Relaxed structures from a DFT study of H at the Σ11 (113)[1-10] symmetric tilt grain boundary in fcc Cu

They can include metastable forms and reference structures, such as a clean host or a free molecule. Learned potentials proposed many of the starting structures, and made any amorphous part.

A periodic cell (Cu176H), relaxed in r2SCAN with the first 24 atoms held:
177
Lattice="5.0567 -8.3857 0 5.0567 8.3857 0 0 0 24.0057" pbc="T T T"
Cu 5.689 -6.271 0
Cu 1.896 -2.078 0
Cu 4.424 -2.078 0
Cu 6.953 -2.078 0
Cu 3.16 2.115 0
Cu 5.689 2.115 0
Cu 8.217 2.115 0
Cu 4.424 6.308 0
Cu 3.16 -3.997 1.195
Cu 5.689 -3.997 1.195
Cu 1.896 0.196 1.195
Cu 4.425 0.196 1.195
Cu 6.953 0.196 1.195
Cu 9.481 0.196 1.195
Cu 3.16 4.389 1.195
Cu 5.689 4.389 1.195
Cu 3.16 -3.997 22.811
Cu 5.689 -3.997 22.811
Cu 1.896 0.196 22.811
Cu 4.425 0.196 22.811
Cu 6.953 0.196 22.811
Cu 9.481 0.196 22.811
Cu 3.16 4.389 22.811
Cu 5.689 4.389 22.811
Cu 4.428 -5.914 2.202
Cu 3.164 -1.721 2.202
Cu 5.691 -1.722 2.201
Cu 8.219 -1.722 2.202
Cu 1.899 2.471 2.202
Cu 4.428 2.471 2.201
Cu 6.955 2.472 2.201
Cu 5.691 6.664 2.201
Cu 4.43 -3.623 3.326
Cu 6.957 -3.623 3.326
Cu 0.637 0.569 3.325
Cu 3.166 0.569 3.325
Cu 5.694 0.569 3.324
Cu 8.222 0.569 3.325
Cu 4.429 4.762 3.324
Cu 6.958 4.762 3.324
Cu 5.697 -5.535 4.37
Cu 1.906 -1.342 4.37
Cu 4.434 -1.342 4.371
Cu 6.961 -1.342 4.371
Cu 3.17 2.85 4.369
Cu 5.698 2.851 4.371
Cu 8.225 2.85 4.37
Cu 4.432 7.043 4.37
Cu 3.172 -3.243 5.469
Cu 5.7 -3.241 5.472
Cu 4.438 0.949 5.468
Cu 6.964 0.949 5.468
Cu 1.909 0.951 5.467
Cu 9.493 0.95 5.468
Cu 3.172 5.143 5.468
Cu 5.701 5.143 5.466
Cu 6.969 -5.15 6.524
Cu 4.439 -5.15 6.524
Cu 0.647 -0.958 6.523
Cu 3.176 -0.958 6.525
Cu 5.704 -0.957 6.53
Cu 8.232 -0.957 6.526
Cu 4.44 3.236 6.525
Cu 6.969 3.236 6.526
Cu 5.707 -7.054 7.62
Cu 1.913 -2.859 7.622
Cu 4.441 -2.857 7.626
Cu 6.973 -2.857 7.625
Cu 3.18 1.335 7.619
Cu 5.707 1.336 7.625
Cu 8.235 1.335 7.621
Cu 4.444 5.526 7.621
Cu 3.18 -4.77 8.67
Cu 5.71 -4.77 8.665
Cu 1.917 -0.582 8.668
Cu 4.444 -0.572 8.672
Cu 6.977 -0.572 8.672
Cu 9.503 -0.581 8.668
Cu 3.183 3.615 8.669
Cu 5.709 3.617 8.67
Cu 4.447 -6.681 9.785
Cu 3.182 -2.476 9.796
Cu 5.712 -2.469 9.788
Cu 8.243 -2.477 9.796
Cu 1.923 1.703 9.783
Cu 4.449 1.713 9.794
Cu 6.977 1.714 9.795
Cu 5.712 5.904 9.794
Cu 4.416 -4.395 10.791
Cu 7.009 -4.396 10.788
Cu 0.657 -0.216 10.805
Cu 3.179 -0.204 10.805
Cu 5.714 -0.199 10.806
Cu 8.249 -0.202 10.805
Cu 4.453 3.984 10.807
Cu 6.971 3.986 10.808
Cu 5.718 -6.385 12.003
H 5.719 -4.605 12.004
Cu 1.927 -2.134 12.004
Cu 4.447 -2.089 12.003
Cu 6.992 -2.09 12.004
Cu 3.208 2.05 12.004
Cu 5.72 2.066 12.004
Cu 8.231 2.051 12.004
Cu 4.455 6.251 12.003
Cu 4.42 -4.395 13.218
Cu 7.014 -4.396 13.216
Cu 0.661 -0.215 13.201
Cu 3.184 -0.202 13.202
Cu 5.719 -0.199 13.2
Cu 8.253 -0.202 13.202
Cu 4.46 3.985 13.199
Cu 6.976 3.985 13.2
Cu 4.451 -6.682 14.224
Cu 3.185 -2.476 14.212
Cu 5.716 -2.469 14.218
Cu 8.247 -2.477 14.21
Cu 1.926 1.704 14.223
Cu 4.453 1.714 14.212
Cu 6.981 1.714 14.212
Cu 5.715 5.904 14.213
Cu 3.183 -4.77 15.338
Cu 5.713 -4.77 15.341
Cu 1.92 -0.581 15.338
Cu 4.447 -0.572 15.335
Cu 6.98 -0.572 15.335
Cu 9.506 -0.581 15.339
Cu 3.187 3.616 15.337
Cu 5.713 3.617 15.337
Cu 5.71 -7.053 16.386
Cu 1.915 -2.859 16.385
Cu 4.444 -2.857 16.381
Cu 6.976 -2.856 16.381
Cu 3.182 1.336 16.386
Cu 5.71 1.337 16.382
Cu 8.237 1.335 16.387
Cu 4.446 5.527 16.384
Cu 4.442 -5.15 17.483
Cu 6.971 -5.15 17.483
Cu 0.649 -0.958 17.484
Cu 3.178 -0.957 17.481
Cu 5.707 -0.957 17.477
Cu 8.234 -0.957 17.482
Cu 4.442 3.235 17.482
Cu 6.97 3.236 17.482
Cu 3.174 -3.242 18.537
Cu 5.702 -3.241 18.534
Cu 4.439 0.95 18.538
Cu 6.965 0.95 18.539
Cu 1.91 0.95 18.539
Cu 9.494 0.95 18.539
Cu 3.174 5.143 18.537
Cu 5.702 5.143 18.539
Cu 5.699 -5.535 19.637
Cu 1.907 -1.343 19.637
Cu 4.435 -1.342 19.635
Cu 6.962 -1.342 19.636
Cu 3.171 2.851 19.637
Cu 5.699 2.851 19.636
Cu 8.226 2.85 19.637
Cu 4.434 7.043 19.637
Cu 4.431 -3.624 20.68
Cu 6.958 -3.624 20.679
Cu 0.638 0.568 20.681
Cu 3.166 0.569 20.682
Cu 5.694 0.569 20.682
Cu 8.223 0.569 20.682
Cu 4.43 4.762 20.682
Cu 6.959 4.762 20.681
Cu 4.427 -5.914 21.805
Cu 3.163 -1.721 21.804
Cu 5.691 -1.722 21.804
Cu 8.219 -1.721 21.804
Cu 1.898 2.472 21.804
Cu 4.427 2.472 21.805
Cu 6.955 2.472 21.805
Cu 5.691 6.664 21.805

A periodic cell (Cu176H), relaxed in r2SCAN with the first 24 atoms held:
177
Lattice="5.0567 -8.3857 0 5.0567 8.3857 0 0 0 24.0057" pbc="T T T"
Cu 5.689 -6.271 0
Cu 1.896 -2.078 0
Cu 4.424 -2.078 0
Cu 6.953 -2.078 0
Cu 3.16 2.115 0
Cu 5.689 2.115 0
Cu 8.217 2.115 0
Cu 4.424 6.308 0
Cu 3.16 -3.997 1.195
Cu 5.689 -3.997 1.195
Cu 1.896 0.196 1.195
Cu 4.425 0.196 1.195
Cu 6.953 0.196 1.195
Cu 9.481 0.196 1.195
Cu 3.16 4.389 1.195
Cu 5.689 4.389 1.195
Cu 3.16 -3.997 22.811
Cu 5.689 -3.997 22.811
Cu 1.896 0.196 22.811
Cu 4.425 0.196 22.811
Cu 6.953 0.196 22.811
Cu 9.481 0.196 22.811
Cu 3.16 4.389 22.811
Cu 5.689 4.389 22.811
Cu 4.427 -5.915 2.201
Cu 3.162 -1.721 2.201
Cu 5.691 -1.722 2.201
Cu 8.22 -1.722 2.202
Cu 1.899 2.471 2.201
Cu 4.427 2.471 2.201
Cu 6.956 2.471 2.201
Cu 5.691 6.663 2.202
Cu 4.429 -3.624 3.324
Cu 6.958 -3.624 3.325
Cu 0.636 0.568 3.325
Cu 3.166 0.568 3.325
Cu 5.694 0.568 3.325
Cu 8.222 0.568 3.326
Cu 4.429 4.761 3.325
Cu 6.959 4.761 3.324
Cu 5.697 -5.536 4.37
Cu 1.904 -1.344 4.371
Cu 4.433 -1.343 4.37
Cu 6.961 -1.343 4.372
Cu 3.169 2.849 4.37
Cu 5.698 2.849 4.37
Cu 8.226 2.849 4.369
Cu 4.433 7.042 4.372
Cu 3.172 -3.244 5.469
Cu 5.698 -3.245 5.467
Cu 1.907 0.947 5.468
Cu 4.436 0.948 5.468
Cu 6.965 0.949 5.47
Cu 9.492 0.949 5.47
Cu 3.171 5.141 5.468
Cu 5.701 5.141 5.467
Cu 4.437 -5.153 6.526
Cu 6.968 -5.153 6.524
Cu 0.647 -0.96 6.527
Cu 3.176 -0.96 6.525
Cu 5.703 -0.96 6.527
Cu 8.232 -0.96 6.529
Cu 4.44 3.233 6.523
Cu 6.97 3.233 6.525
Cu 5.707 -7.053 7.624
Cu 1.914 -2.86 7.624
Cu 4.442 -2.86 7.625
Cu 6.969 -2.862 7.62
Cu 3.178 1.331 7.621
Cu 5.705 1.332 7.623
Cu 8.235 1.333 7.627
Cu 4.444 5.523 7.62
Cu 3.181 -4.771 8.674
Cu 5.705 -4.773 8.665
Cu 1.918 -0.58 8.671
Cu 4.445 -0.58 8.672
Cu 6.972 -0.577 8.671
Cu 9.504 -0.578 8.672
Cu 3.181 3.609 8.668
Cu 5.714 3.611 8.664
Cu 4.449 -6.673 9.796
Cu 3.183 -2.483 9.794
Cu 5.712 -2.483 9.794
Cu 8.241 -2.481 9.775
Cu 1.921 1.701 9.794
Cu 4.448 1.701 9.793
Cu 6.975 1.712 9.796
Cu 5.712 5.902 9.793
Cu 4.447 -4.397 10.808
Cu 6.963 -4.419 10.784
Cu 0.658 -0.208 10.81
Cu 3.186 -0.216 10.807
Cu 5.713 -0.208 10.809
Cu 8.242 -0.201 10.802
Cu 4.46 3.967 10.784
Cu 6.976 3.989 10.808
Cu 5.718 -6.32 12.002
Cu 1.93 -2.128 12.004
Cu 4.453 -2.127 12.005
Cu 6.961 -2.102 11.989
Cu 3.191 2.048 11.996
Cu 5.721 2.065 12.002
Cu 8.248 2.074 12
Cu 4.478 6.282 11.991
H 3.189 5.16 12.645
Cu 4.452 -4.394 13.199
Cu 6.961 -4.417 13.201
Cu 0.662 -0.203 13.202
Cu 3.191 -0.211 13.2
Cu 5.719 -0.203 13.201
Cu 8.248 -0.176 13.197
Cu 4.48 3.969 13.202
Cu 6.989 3.992 13.199
Cu 4.457 -6.663 14.212
Cu 3.189 -2.478 14.215
Cu 5.7 -2.474 14.222
Cu 8.245 -2.464 14.235
Cu 1.929 1.711 14.211
Cu 4.451 1.711 14.21
Cu 6.98 1.722 14.212
Cu 5.734 5.912 14.222
Cu 3.187 -4.765 15.336
Cu 5.715 -4.765 15.338
Cu 1.925 -0.57 15.337
Cu 4.448 -0.57 15.338
Cu 6.977 -0.572 15.332
Cu 9.508 -0.571 15.332
Cu 3.187 3.607 15.349
Cu 5.715 3.62 15.338
Cu 5.711 -7.048 16.381
Cu 1.921 -2.854 16.387
Cu 4.444 -2.854 16.387
Cu 6.975 -2.856 16.382
Cu 3.183 1.335 16.388
Cu 5.712 1.337 16.381
Cu 8.239 1.34 16.38
Cu 4.448 5.529 16.382
Cu 4.443 -5.147 17.482
Cu 6.969 -5.15 17.486
Cu 0.651 -0.955 17.481
Cu 3.179 -0.955 17.485
Cu 5.707 -0.955 17.481
Cu 8.236 -0.954 17.479
Cu 4.445 3.236 17.486
Cu 6.972 3.239 17.481
Cu 3.174 -3.242 18.541
Cu 5.704 -3.24 18.537
Cu 1.91 0.952 18.539
Cu 4.44 0.952 18.539
Cu 6.968 0.952 18.536
Cu 9.496 0.952 18.535
Cu 3.175 5.144 18.538
Cu 5.703 5.146 18.537
Cu 5.698 -5.535 19.638
Cu 1.907 -1.34 19.637
Cu 4.436 -1.341 19.638
Cu 6.964 -1.341 19.634
Cu 3.171 2.851 19.638
Cu 5.701 2.852 19.638
Cu 8.228 2.851 19.636
Cu 4.435 7.045 19.634
Cu 4.432 -3.623 20.681
Cu 6.959 -3.623 20.681
Cu 0.637 0.569 20.681
Cu 3.166 0.57 20.682
Cu 5.696 0.569 20.681
Cu 8.223 0.57 20.681
Cu 4.431 4.762 20.681
Cu 6.958 4.763 20.681
Cu 4.427 -5.914 21.805
Cu 3.163 -1.721 21.805
Cu 5.692 -1.721 21.804
Cu 8.22 -1.721 21.803
Cu 1.898 2.472 21.805
Cu 4.428 2.471 21.804
Cu 6.956 2.471 21.806
Cu 5.691 6.665 21.804

A periodic cell (Cu176H), relaxed in r2SCAN with the first 24 atoms held:
177
Lattice="5.0567 -8.3857 0 5.0567 8.3857 0 0 0 24.0057" pbc="T T T"
Cu 5.689 -6.271 0
Cu 1.896 -2.078 0
Cu 4.424 -2.078 0
Cu 6.953 -2.078 0
Cu 3.16 2.115 0
Cu 5.689 2.115 0
Cu 8.217 2.115 0
Cu 4.424 6.308 0
Cu 3.16 -3.997 1.195
Cu 5.689 -3.997 1.195
Cu 1.896 0.196 1.195
Cu 4.425 0.196 1.195
Cu 6.953 0.196 1.195
Cu 9.481 0.196 1.195
Cu 3.16 4.389 1.195
Cu 5.689 4.389 1.195
Cu 3.16 -3.997 22.811
Cu 5.689 -3.997 22.811
Cu 1.896 0.196 22.811
Cu 4.425 0.196 22.811
Cu 6.953 0.196 22.811
Cu 9.481 0.196 22.811
Cu 3.16 4.389 22.811
Cu 5.689 4.389 22.811
Cu 4.427 -5.914 2.202
Cu 3.163 -1.722 2.201
Cu 5.692 -1.722 2.202
Cu 8.219 -1.721 2.201
Cu 1.899 2.472 2.202
Cu 4.426 2.471 2.202
Cu 6.955 2.472 2.201
Cu 5.691 6.664 2.202
Cu 4.43 -3.624 3.325
Cu 6.958 -3.623 3.326
Cu 0.637 0.569 3.326
Cu 3.165 0.569 3.326
Cu 5.694 0.569 3.324
Cu 8.222 0.569 3.324
Cu 4.429 4.762 3.325
Cu 6.958 4.762 3.325
Cu 5.697 -5.535 4.372
Cu 1.904 -1.343 4.37
Cu 4.434 -1.343 4.37
Cu 6.961 -1.342 4.373
Cu 3.168 2.851 4.372
Cu 5.696 2.85 4.37
Cu 8.225 2.851 4.37
Cu 4.432 7.043 4.37
Cu 3.172 -3.244 5.468
Cu 5.7 -3.242 5.47
Cu 4.436 0.95 5.467
Cu 6.964 0.95 5.468
Cu 9.491 0.95 5.468
Cu 1.907 0.95 5.47
Cu 3.171 5.143 5.47
Cu 5.699 5.142 5.468
Cu 4.439 -5.151 6.527
Cu 6.967 -5.15 6.528
Cu 0.645 -0.959 6.523
Cu 3.175 -0.959 6.522
Cu 5.703 -0.957 6.528
Cu 8.232 -0.957 6.529
Cu 4.439 3.235 6.527
Cu 6.967 3.235 6.525
Cu 5.703 -7.053 7.621
Cu 1.913 -2.86 7.621
Cu 4.441 -2.857 7.625
Cu 6.971 -2.857 7.627
Cu 3.18 1.333 7.62
Cu 5.707 1.335 7.623
Cu 8.232 1.334 7.624
Cu 4.443 5.529 7.625
Cu 3.179 -4.769 8.671
Cu 5.706 -4.765 8.671
Cu 1.916 -0.582 8.665
Cu 4.442 -0.578 8.672
Cu 6.972 -0.577 8.674
Cu 9.503 -0.577 8.675
Cu 3.184 3.621 8.671
Cu 5.71 3.617 8.671
Cu 4.442 -6.671 9.79
Cu 3.182 -2.487 9.798
Cu 5.711 -2.48 9.797
Cu 8.241 -2.479 9.797
Cu 1.92 1.727 9.763
Cu 4.45 1.714 9.791
Cu 6.975 1.709 9.794
Cu 5.714 5.9 9.799
Cu 4.449 -4.402 10.809
Cu 6.977 -4.391 10.806
Cu 0.647 -0.215 10.798
Cu 3.192 -0.215 10.797
Cu 5.709 -0.206 10.808
Cu 8.239 -0.206 10.808
Cu 4.448 3.984 10.808
Cu 6.976 3.972 10.806
Cu 5.709 -6.303 12.003
Cu 1.926 -2.173 12.004
Cu 4.456 -2.131 12.004
Cu 6.982 -2.123 12.003
H 1.841 0.591 12.007
Cu 3.2 2.084 12.004
Cu 5.717 2.06 12.003
Cu 8.246 2.061 12.004
Cu 4.45 6.253 12.003
Cu 4.455 -4.402 13.199
Cu 6.983 -4.391 13.2
Cu 0.655 -0.214 13.21
Cu 3.2 -0.214 13.208
Cu 5.719 -0.206 13.198
Cu 8.247 -0.205 13.199
Cu 4.454 3.984 13.199
Cu 6.982 3.973 13.201
Cu 4.447 -6.671 14.219
Cu 3.186 -2.486 14.208
Cu 5.716 -2.479 14.21
Cu 8.246 -2.479 14.209
Cu 1.924 1.728 14.244
Cu 4.455 1.714 14.215
Cu 6.979 1.708 14.213
Cu 5.719 5.9 14.209
Cu 3.182 -4.768 15.336
Cu 5.71 -4.765 15.335
Cu 1.922 -0.581 15.342
Cu 4.448 -0.578 15.334
Cu 6.978 -0.577 15.333
Cu 9.508 -0.577 15.333
Cu 3.188 3.621 15.336
Cu 5.715 3.617 15.336
Cu 5.707 -7.053 16.385
Cu 1.917 -2.859 16.385
Cu 4.444 -2.857 16.381
Cu 6.974 -2.857 16.38
Cu 3.185 1.334 16.386
Cu 5.71 1.335 16.382
Cu 8.235 1.335 16.383
Cu 4.447 5.529 16.382
Cu 4.441 -5.151 17.48
Cu 6.971 -5.15 17.478
Cu 0.649 -0.959 17.484
Cu 3.179 -0.958 17.484
Cu 5.706 -0.957 17.478
Cu 8.235 -0.957 17.478
Cu 4.443 3.236 17.481
Cu 6.97 3.235 17.482
Cu 3.175 -3.243 18.537
Cu 5.702 -3.242 18.535
Cu 4.439 0.95 18.538
Cu 6.966 0.949 18.538
Cu 9.494 0.95 18.538
Cu 1.91 0.95 18.536
Cu 3.174 5.143 18.536
Cu 5.702 5.143 18.538
Cu 5.699 -5.535 19.634
Cu 1.906 -1.343 19.637
Cu 4.435 -1.342 19.637
Cu 6.963 -1.342 19.634
Cu 3.17 2.851 19.635
Cu 5.699 2.851 19.636
Cu 8.227 2.85 19.636
Cu 4.433 7.043 19.636
Cu 4.43 -3.624 20.681
Cu 6.958 -3.624 20.68
Cu 0.638 0.569 20.68
Cu 3.166 0.569 20.68
Cu 5.695 0.569 20.682
Cu 8.223 0.569 20.681
Cu 4.43 4.761 20.681
Cu 6.958 4.762 20.681
Cu 4.428 -5.914 21.804
Cu 3.163 -1.721 21.804
Cu 5.691 -1.722 21.804
Cu 8.219 -1.722 21.804
Cu 1.899 2.471 21.803
Cu 4.427 2.471 21.804
Cu 6.956 2.471 21.804
Cu 5.691 6.665 21.804

A periodic cell (Cu176H), relaxed in r2SCAN with the first 24 atoms held:
177
Lattice="5.0567 -8.3857 0 5.0567 8.3857 0 0 0 24.0057" pbc="T T T"
Cu 5.689 -6.271 0
Cu 1.896 -2.078 0
Cu 4.424 -2.078 0
Cu 6.953 -2.078 0
Cu 3.16 2.115 0
Cu 5.689 2.115 0
Cu 8.217 2.115 0
Cu 4.424 6.308 0
Cu 3.16 -3.997 1.195
Cu 5.689 -3.997 1.195
Cu 1.896 0.196 1.195
Cu 4.425 0.196 1.195
Cu 6.953 0.196 1.195
Cu 9.481 0.196 1.195
Cu 3.16 4.389 1.195
Cu 5.689 4.389 1.195
Cu 3.16 -3.997 22.811
Cu 5.689 -3.997 22.811
Cu 1.896 0.196 22.811
Cu 4.425 0.196 22.811
Cu 6.953 0.196 22.811
Cu 9.481 0.196 22.811
Cu 3.16 4.389 22.811
Cu 5.689 4.389 22.811
Cu 4.428 -5.914 2.202
Cu 3.163 -1.722 2.201
Cu 5.692 -1.722 2.201
Cu 8.22 -1.723 2.202
Cu 1.899 2.471 2.202
Cu 4.427 2.471 2.201
Cu 6.956 2.471 2.201
Cu 5.692 6.664 2.202
Cu 4.43 -3.625 3.325
Cu 6.958 -3.625 3.326
Cu 0.637 0.568 3.325
Cu 3.166 0.568 3.324
Cu 5.694 0.568 3.325
Cu 8.222 0.568 3.324
Cu 4.429 4.761 3.325
Cu 6.958 4.761 3.325
Cu 5.697 -5.537 4.371
Cu 1.905 -1.344 4.37
Cu 4.433 -1.344 4.37
Cu 6.961 -1.344 4.371
Cu 3.169 2.849 4.37
Cu 5.698 2.848 4.369
Cu 8.226 2.849 4.37
Cu 4.433 7.041 4.371
Cu 3.172 -3.245 5.469
Cu 5.7 -3.245 5.47
Cu 1.908 0.947 5.468
Cu 4.436 0.947 5.468
Cu 6.965 0.948 5.468
Cu 9.492 0.947 5.468
Cu 3.172 5.14 5.469
Cu 5.7 5.14 5.468
Cu 4.439 -5.154 6.525
Cu 6.969 -5.154 6.525
Cu 0.648 -0.961 6.525
Cu 3.177 -0.961 6.526
Cu 5.704 -0.961 6.527
Cu 8.231 -0.962 6.527
Cu 4.441 3.232 6.524
Cu 6.967 3.232 6.525
Cu 5.707 -7.056 7.621
Cu 1.914 -2.862 7.623
Cu 4.442 -2.863 7.626
Cu 6.972 -2.862 7.626
Cu 3.178 1.33 7.623
Cu 5.707 1.33 7.621
Cu 8.236 1.33 7.624
Cu 4.444 5.523 7.623
Cu 3.179 -4.774 8.668
Cu 5.71 -4.776 8.666
Cu 1.917 -0.582 8.669
Cu 4.446 -0.581 8.672
Cu 6.974 -0.581 8.672
Cu 9.503 -0.583 8.669
Cu 3.185 3.611 8.667
Cu 5.71 3.612 8.672
Cu 4.447 -6.679 9.792
Cu 3.183 -2.483 9.793
Cu 5.713 -2.482 9.794
Cu 8.244 -2.482 9.793
Cu 1.921 1.706 9.792
Cu 4.45 1.707 9.789
Cu 6.975 1.708 9.79
Cu 5.714 5.9 9.796
Cu 4.448 -4.4 10.791
Cu 6.98 -4.399 10.791
Cu 0.657 -0.216 10.804
Cu 3.184 -0.211 10.803
Cu 5.713 -0.207 10.805
Cu 8.242 -0.21 10.804
Cu 4.449 3.982 10.804
Cu 6.979 3.983 10.805
Cu 5.718 -6.345 11.962
Cu 1.928 -2.136 12.001
Cu 4.457 -2.123 11.999
Cu 6.982 -2.124 11.998
Cu 3.206 2.06 11.988
Cu 5.72 2.065 11.995
Cu 8.232 2.06 11.989
Cu 4.454 6.251 12.001
Cu 4.412 -4.369 13.185
Cu 7.02 -4.37 13.185
Cu 0.663 -0.231 13.196
Cu 3.193 -0.21 13.193
Cu 5.72 -0.2 13.193
Cu 8.247 -0.21 13.193
Cu 4.46 3.983 13.198
Cu 6.973 3.983 13.199
H 5.716 -5.565 13.622
Cu 4.425 -6.696 14.218
Cu 3.184 -2.476 14.212
Cu 5.717 -2.462 14.207
Cu 8.248 -2.476 14.212
Cu 1.954 1.689 14.219
Cu 4.457 1.714 14.206
Cu 6.977 1.714 14.207
Cu 5.716 5.898 14.214
Cu 3.171 -4.763 15.343
Cu 1.921 -0.578 15.334
Cu 4.45 -0.569 15.332
Cu 6.98 -0.569 15.332
Cu 9.509 -0.577 15.334
Cu 3.199 3.623 15.342
Cu 5.713 3.617 15.339
Cu 5.713 -4.754 15.35
Cu 5.711 -7.057 16.394
Cu 1.914 -2.852 16.386
Cu 4.443 -2.852 16.377
Cu 6.976 -2.852 16.377
Cu 3.183 1.339 16.384
Cu 5.711 1.339 16.382
Cu 8.239 1.339 16.384
Cu 4.449 5.534 16.386
Cu 4.442 -5.149 17.48
Cu 6.972 -5.149 17.479
Cu 0.651 -0.955 17.486
Cu 3.18 -0.955 17.48
Cu 5.707 -0.953 17.478
Cu 8.235 -0.954 17.48
Cu 4.445 3.24 17.486
Cu 6.968 3.239 17.487
Cu 3.175 -3.24 18.537
Cu 5.703 -3.239 18.534
Cu 1.913 0.952 18.542
Cu 4.439 0.954 18.536
Cu 6.967 0.953 18.537
Cu 9.493 0.951 18.541
Cu 3.174 5.146 18.536
Cu 5.703 5.146 18.541
Cu 5.699 -5.534 19.635
Cu 1.908 -1.341 19.637
Cu 4.436 -1.34 19.635
Cu 6.963 -1.34 19.635
Cu 3.171 2.853 19.636
Cu 5.699 2.851 19.641
Cu 8.229 2.853 19.636
Cu 4.434 7.045 19.637
Cu 4.431 -3.622 20.68
Cu 6.958 -3.622 20.68
Cu 0.638 0.57 20.682
Cu 3.168 0.57 20.683
Cu 5.695 0.57 20.681
Cu 8.222 0.57 20.682
Cu 4.431 4.763 20.682
Cu 6.96 4.763 20.682
Cu 4.428 -5.913 21.804
Cu 3.163 -1.721 21.805
Cu 5.691 -1.721 21.804
Cu 8.219 -1.721 21.804
Cu 1.899 2.472 21.804
Cu 4.427 2.472 21.805
Cu 6.957 2.472 21.805
Cu 5.691 6.665 21.804
